Relaxed surfaces of Rb7Hf3TaBi4O18 (Pm)

Miller indices refer to the conventional cell with roughly a = 10.4 Å, b = 6.0 Å, c = 10.4 Å, beta = 109.4°. A slab's termination, or an adsorbate's site, needn't be the most stable one. Unless it was free, the lattice is the bulk crystal's, which may come from another functional.

A (001) slab (16 Bi, 12 Hf, 72 O, 28 Rb and 4 Ta atoms), relaxed in r2SCAN with the first 82 atoms held:
132
Lattice="10.3145 0 0 0 11.9052 0 0 0 35.6563" pbc="T T F"
O 7.749 1.49 12.798
O 7.749 4.463 12.798
O 7.749 7.442 12.798
O 7.749 10.415 12.798
O 5.134 0 12.868
Rb 10.298 0 12.9
O 2.542 1.541 12.912
O 0.08 2.976 12.854
Rb 5.177 2.976 12.865
O 2.542 4.412 12.912
O 5.134 5.953 12.868
Rb 10.298 5.953 12.9
O 2.542 7.493 12.912
O 0.08 8.929 12.854
Rb 5.177 8.929 12.865
O 2.542 10.365 12.912
Hf 3.449 0 14.043
Hf 8.58 2.976 13.988
Hf 3.449 5.953 14.043
Hf 8.58 8.929 13.988
Rb 6.903 0 15.147
Rb 6.903 5.953 15.147
O 9.436 1.51 15.237
O 6.887 2.976 15.204
O 9.436 4.443 15.237
O 9.436 7.462 15.237
O 6.887 8.929 15.204
O 9.436 10.396 15.237
Rb 1.68 2.976 15.258
Rb 1.68 8.929 15.258
O 1.77 0 15.396
O 4.267 1.438 15.379
O 4.267 4.514 15.379
O 1.77 5.953 15.396
O 4.267 7.391 15.379
O 4.267 10.467 15.379
Bi 10.246 0 16.328
Bi 5.22 2.976 16.336
Bi 10.246 5.953 16.328
Bi 5.22 8.929 16.336
Rb 3.4 0 17.828
Rb 3.4 5.953 17.828
Bi 1.52 2.976 19.293
Bi 1.52 8.929 19.293
Bi 6.945 0 19.364
Bi 6.945 5.953 19.364
O 5.068 0 20.178
O 2.514 1.439 20.195
O 2.514 4.513 20.195
O 5.068 5.953 20.178
O 2.514 7.392 20.195
O 2.514 10.466 20.195
Rb 5.105 2.976 20.41
Rb 5.105 8.929 20.41
Rb 10.25 0 20.485
O 7.736 1.545 20.463
O 10.181 2.976 20.495
O 7.736 4.408 20.463
Rb 10.25 5.953 20.485
O 7.736 7.498 20.463
O 10.181 8.929 20.495
O 7.736 10.36 20.463
Hf 3.377 0 21.606
Hf 3.377 5.953 21.606
Ta 8.531 2.976 21.717
Ta 8.531 8.929 21.717
O 1.63 0 22.746
O 4.245 1.49 22.677
Rb 1.673 2.976 22.743
O 6.89 2.976 22.732
O 4.245 4.463 22.677
O 1.63 5.953 22.746
O 4.245 7.442 22.677
Rb 1.673 8.929 22.743
O 6.89 8.929 22.732
O 4.245 10.415 22.677
Rb 6.794 0 22.778
O 9.353 1.541 22.791
O 9.353 4.412 22.791
Rb 6.794 5.953 22.778
O 9.353 7.493 22.791
O 9.353 10.365 22.791
Rb 6.877 0 8.179
Bi 5.036 3.024 9.414
Bi 5.036 8.882 9.414
Bi 0.14 0 9.485
Bi 0.099 5.953 9.491
O 8.555 0 10.265
O 6.021 1.429 10.273
O 6.021 10.476 10.273
O 5.996 4.481 10.417
O 8.6 5.953 10.388
O 5.996 7.424 10.417
Rb 8.599 3.011 10.521
Rb 8.599 8.894 10.521
Rb 3.437 0 10.61
O 0.914 1.542 10.579
O 3.362 2.96 10.598
O 0.933 4.402 10.575
Rb 3.448 5.953 10.598
O 0.933 7.503 10.575
O 3.362 8.945 10.598
O 0.914 10.363 10.579
Hf 6.876 0 11.75
Hf 6.884 5.953 11.707
Ta 1.72 2.987 11.836
Ta 1.72 8.918 11.836
Hf 10.258 0 23.937
Hf 5.075 2.963 23.868
Hf 10.26 5.953 23.891
Hf 5.075 8.942 23.868
Rb 3.393 0 25.037
Rb 3.4 5.953 25.019
O 5.927 1.514 25.131
Rb 8.496 2.94 25.145
O 3.389 2.99 25.103
O 5.939 4.443 25.122
O 5.939 7.462 25.122
O 3.389 8.915 25.103
Rb 8.496 8.965 25.145
O 5.927 10.391 25.131
O 8.552 0 25.187
O 0.781 1.473 25.168
O 0.781 10.432 25.168
O 0.756 4.529 25.3
O 8.594 5.953 25.315
O 0.756 7.376 25.3
Bi 6.78 0 26.204
Bi 1.703 2.932 26.214
Bi 6.729 5.953 26.21
Bi 1.703 8.973 26.214
Rb 10.234 5.953 27.432

A (20-3) slab (16 Bi, 12 Hf, 72 O, 28 Rb and 4 Ta atoms), relaxed in r2SCAN with the first 46 atoms held:
132
Lattice="5.9526 0 0 0 31.0358 0 0 0 29.0819" pbc="T T F"
O 1.51 22.256 12.165
O 4.443 22.256 12.165
Hf 0 8.139 12.558
Hf 2.976 23.711 12.583
O 1.541 9.557 12.852
O 4.412 9.557 12.852
Rb 0 17.307 12.89
O 1.49 25.11 12.972
O 4.463 25.11 12.972
Ta 2.976 10.875 13.157
Hf 0 26.461 13.244
O 1.545 12.286 13.618
O 4.408 12.286 13.618
O 0 20.113 13.728
Rb 2.976 20.27 13.777
O 1.439 28.024 13.784
O 4.513 28.024 13.784
Bi 2.976 29.366 13.847
O 2.976 4.748 13.851
Rb 0 4.772 13.905
Bi 0 13.596 13.962
O 0 7.587 14.537
Rb 0 23.079 14.516
Rb 2.976 7.555 14.566
O 2.976 23.034 14.613
Bi 0 1.442 15.122
O 2.976 10.379 15.15
Rb 0 10.333 15.202
Bi 2.976 16.854 15.2
O 1.438 18.197 15.331
O 4.514 18.197 15.331
Rb 2.976 25.889 15.267
O 1.51 2.761 15.448
O 4.443 2.761 15.448
O 0 26.066 15.423
Hf 0 19.679 15.841
Hf 2.976 4.216 15.866
O 1.541 21.098 16.135
O 4.412 21.098 16.135
Rb 0 28.848 16.173
O 1.49 5.614 16.254
O 4.463 5.614 16.254
Ta 2.976 22.415 16.44
Hf 0 6.965 16.527
O 1.545 23.827 16.901
O 4.408 23.827 16.901
Rb 0 30.886 7.817
Rb 0 17.872 7.866
O 2.976 30.903 7.994
O 2.976 18.14 8.183
Rb 2.976 2.507 8.474
Bi 0 9.532 8.455
Bi 2.976 24.962 8.583
O 1.572 10.782 8.786
O 4.38 10.782 8.786
O 1.416 26.258 8.831
O 4.537 26.258 8.831
O 0 3.279 9.165
Hf 2.976 12.15 9.439
Hf 0 27.587 9.456
O 1.473 29.06 9.526
O 4.48 29.06 9.526
Rb 0 5.883 9.626
O 1.496 13.52 9.655
O 4.456 13.52 9.655
Ta 2.976 30.319 9.722
Hf 0 14.788 10.14
O 1.359 16.342 10.139
O 4.594 16.342 10.139
Bi 2.976 17.675 10.099
O 1.541 0.784 10.159
O 4.412 0.784 10.159
O 0 8.693 10.377
Rb 2.976 8.693 10.443
Rb 0 24.246 10.549
O 2.976 24.263 10.538
Bi 0 2.016 10.762
Rb 0 11.467 11.206
O 2.976 11.522 11.322
O 0 27.098 11.318
Rb 2.976 27.076 11.298
Bi 0 20.951 11.826
Bi 2.976 5.302 11.923
Rb 2.976 14.461 11.917
Rb 0 29.893 11.925
O 2.976 29.887 11.866
O 1.442 6.698 12.009
O 4.511 6.698 12.009
O 0 14.524 12.127
O 0 0.653 16.994
Rb 2.976 0.626 17.095
O 1.435 8.552 17.083
O 4.518 8.552 17.083
O 2.976 16.106 17.115
Bi 2.976 9.888 17.156
Bi 0 25.157 17.243
Rb 0 16.257 17.276
Rb 0 3.512 17.823
O 2.976 3.569 17.838
O 0 19.076 17.758
Rb 2.976 19.15 17.839
O 2.976 21.889 18.462
Rb 0 21.957 18.546
Rb 2.976 6.389 18.596
O 0 6.49 18.743
O 1.449 29.77 18.706
O 4.504 29.77 18.706
Bi 0 13.198 18.828
Bi 2.976 28.374 18.815
Hf 2.976 15.922 19.124
Hf 0 0.128 19.296
O 1.605 14.365 19.418
O 4.348 14.365 19.418
O 1.598 1.657 19.506
O 4.355 1.657 19.506
Rb 0 9.2 19.488
O 1.485 17.2 19.515
O 4.468 17.2 19.515
Ta 2.976 2.945 19.572
Hf 0 18.603 19.666
O 1.415 19.985 20.242
O 4.537 19.985 20.242
O 1.627 4.309 20.288
O 4.325 4.309 20.288
O 0 11.809 20.283
Bi 2.976 21.284 20.467
Bi 0 5.511 20.606
O 2.976 28.042 20.783
Rb 2.976 12.641 21.049
O 0 30.713 21.113
Rb 0 28.097 21.175
Rb 2.976 30.802 21.43
